Relaxed structures: P-6m2 MoP(10-11) on Fm-3m CrN(100)

5 cells of MoP(10-11) on 4 of CrN(100), with [01-1-1] along [01-3]; the film is strained by +1.8% and −1.1% in the plane and +0.0% along its normal. The learned potential PET-MAD placed the film on the substrate, for up to three pairs of terminations. DFT then relaxed up to 6 Å on each side of the interface, with the rest of the substrate held and the rest of the film rigid, and the same atoms of each slab alone.

The strained slab of P-6m2 MoP(10-11) alone (30 Mo and 30 P atoms), relaxed in r2SCAN+rVV10:
60
Lattice="2.9853 5.7655 0 -8.9559 5.7655 0 0 0 24" pbc="T T F"
P -0.538 2.604 6.61
P -6.508 4.91 6.611
P -3.523 6.063 6.61
P -0.538 7.216 6.61
P -6.508 9.522 6.61
Mo -4.358 3.757 6.672
Mo -1.373 4.91 6.672
Mo 1.613 6.063 6.672
Mo -7.343 7.216 6.672
Mo -4.359 8.369 6.672
Mo -2.251 2.639 8.585
Mo 0.734 3.792 8.585
Mo -5.236 6.098 8.585
Mo -2.251 7.252 8.585
Mo -5.236 10.711 8.585
P -4.391 3.783 8.953
P -1.406 4.936 8.953
P 1.579 6.089 8.953
P -7.376 7.242 8.953
P -4.391 8.396 8.953
Mo -0.119 1.464 10.694
Mo -3.105 4.924 10.694
Mo -0.119 6.077 10.694
Mo -6.09 8.383 10.694
Mo -3.105 9.536 10.694
P -2.258 2.616 11.008
P 0.727 3.769 11.008
P -5.243 6.075 11.008
P -2.258 7.228 11.008
P -5.243 10.687 11.008
Mo -3.953 2.594 12.773
Mo -0.968 3.747 12.773
Mo 2.018 4.9 12.773
Mo -6.938 6.053 12.773
Mo -3.953 7.207 12.773
P -0.12 1.441 13.127
P -3.105 4.9 13.127
P -0.12 6.053 13.127
P -6.091 8.359 13.127
P -3.105 9.512 13.127
Mo -1.823 1.431 14.861
Mo 1.163 2.584 14.861
Mo -4.808 4.89 14.861
Mo -1.823 6.043 14.861
Mo -4.808 9.503 14.861
P -3.967 2.608 15.213
P -0.982 3.762 15.213
P 2.003 4.915 15.213
P -6.952 6.068 15.213
P -3.967 7.221 15.213
Mo -2.7 3.798 16.846
Mo 0.285 4.951 16.846
Mo -8.671 6.104 16.846
Mo -5.686 7.258 16.846
Mo -2.7 8.411 16.846
P -1.854 1.46 17.349
P 1.131 2.613 17.349
P -4.839 4.919 17.349
P -1.854 6.072 17.349
P -4.839 9.531 17.349
